Relaxed structures from a DFT study of Si on Rh's site paired with one Rh vacancy in RhSi (P213)

They can include metastable forms and reference structures, such as a clean host or a free molecule. Learned potentials proposed many of the starting structures, and made any amorphous part.

A periodic cell (Rh62Si65), relaxed in r2SCAN:
127
Lattice="9.3657 9.3657 0 9.3657 0 9.3657 9.3657 -9.3657 0" pbc="T T T"
Rh 10.06 -8.639 0.734
Si 10.774 -6.3 0.665
Rh 14.626 -4.141 0.749
Rh 5.407 -3.963 0.708
Rh 10.076 -3.95 0.743
Si 6.314 -1.63 0.719
Si 10.959 -1.574 0.723
Si 15.664 -1.576 0.745
Rh 5.46 0.7 0.656
Rh 10.087 0.731 0.734
Rh 14.781 0.723 0.724
Si 6.4 3.028 0.698
Si 10.967 3.086 0.737
Si 15.639 3.082 0.737
Rh 10.07 5.392 0.705
Si 10.972 7.779 0.75
Si 7.752 -3.931 1.61
Si 12.346 -3.75 1.608
Rh 3.996 -1.645 1.62
Rh 8.649 -1.623 1.616
Rh 13.36 -1.6 1.609
Si 7.786 0.736 1.61
Si 17.139 0.738 1.624
Si 12.451 0.751 1.605
Rh 8.629 3.079 1.65
Rh 13.329 3.064 1.62
Si 7.716 5.381 1.612
Si 12.438 5.413 1.589
Rh 8.62 -6.285 1.663
Rh 18.046 -1.635 1.663
Si 3.211 0.699 1.691
Si 13.256 -6.282 1.763
Rh 11.183 -5.465 2.961
Rh 15.401 -5.548 3.023
Si 5.386 1.484 3.038
Si 10.095 -3.059 3.086
Si 14.763 -3.096 3.077
Rh 6.335 -0.743 3.055
Rh 10.993 -0.71 3.055
Rh 15.678 -0.733 3.069
Rh 20.438 -0.618 3.05
Si 10.099 1.603 3.088
Si 14.793 1.6 3.08
Si 19.527 1.653 3.125
Rh 10.984 3.955 3.058
Rh 15.66 3.966 3.065
Si 10.099 6.264 3.071
Si 14.794 6.276 3.085
Rh 17.071 -3.137 3.921
Si 13.319 -0.721 3.948
Si 18.001 -0.746 3.942
Si 8.614 3.937 3.94
Si 13.307 3.936 3.937
Rh 12.408 6.292 3.946
Rh 7.745 -3.054 3.985
Rh 12.409 -3.02 3.974
Si 8.635 -0.745 3.956
Rh 7.708 1.635 3.979
Rh 12.428 1.62 3.96
Rh 17.112 1.617 3.966
Si 17.97 3.944 3.959
Si 13.298 8.566 3.956
Si 13.232 -5.353 4.167
Rh 14.622 -8.676 5.307
Rh 10.097 -4.007 5.341
Si 20.393 3.019 5.346
Si 15.585 -6.324 5.406
Rh 19.452 -3.959 5.393
Rh 14.777 -3.935 5.427
Si 10.966 -1.588 5.438
Si 15.664 -1.605 5.411
Si 20.357 -1.582 5.404
Rh 10.074 0.721 5.401
Rh 14.777 0.721 5.401
Rh 19.502 0.733 5.355
Si 10.946 3.074 5.412
Si 15.662 3.074 5.414
Rh 14.758 5.385 5.401
Si 15.647 7.76 5.427
Rh 13.298 -6.353 6.305
Rh 17.994 -6.308 6.298
Si 17.127 -3.958 6.273
Si 12.426 -3.906 6.312
Rh 8.684 -1.648 6.349
Rh 13.329 -1.609 6.309
Rh 18.027 -1.623 6.265
Rh 22.693 -1.648 6.32
Si 7.764 0.744 6.285
Si 12.452 0.74 6.272
Si 17.145 0.731 6.269
Si 21.756 0.778 6.263
Rh 13.32 3.026 6.302
Rh 18.036 3.051 6.288
Si 12.427 5.422 6.262
Si 17.148 5.414 6.286
Rh 15.643 -5.417 7.73
Rh 20.331 -5.426 7.736
Si 19.47 -3.078 7.748
Rh 15.701 -0.735 7.72
Rh 20.347 -0.718 7.748
Rh 25.045 -0.684 7.7
Rh 15.695 3.959 7.726
Rh 20.371 3.973 7.727
Si 14.792 -3.075 7.767
Rh 11.043 -0.636 7.764
Si 10.101 1.61 7.782
Si 14.829 1.609 7.75
Si 19.491 1.609 7.756
Si 24.143 1.59 7.758
Si 14.79 6.28 7.758
Si 19.474 6.283 7.769
Si 13.327 4.014 8.471
Si 17.961 -5.413 8.612
Rh 17.126 -3.077 8.623
Rh 21.803 -3.059 8.629
Si 18.006 -0.752 8.614
Si 13.328 -0.724 8.639
Si 22.679 -0.716 8.604
Rh 17.169 1.606 8.61
Si 18.012 3.949 8.611
Si 22.666 3.947 8.639
Si 17.995 8.631 8.645
Rh 17.105 -7.734 8.66
Rh 12.415 -3.037 8.656
Rh 21.786 1.623 8.66
Rh 17.038 6.319 8.705
Rh 12.49 1.793 8.888
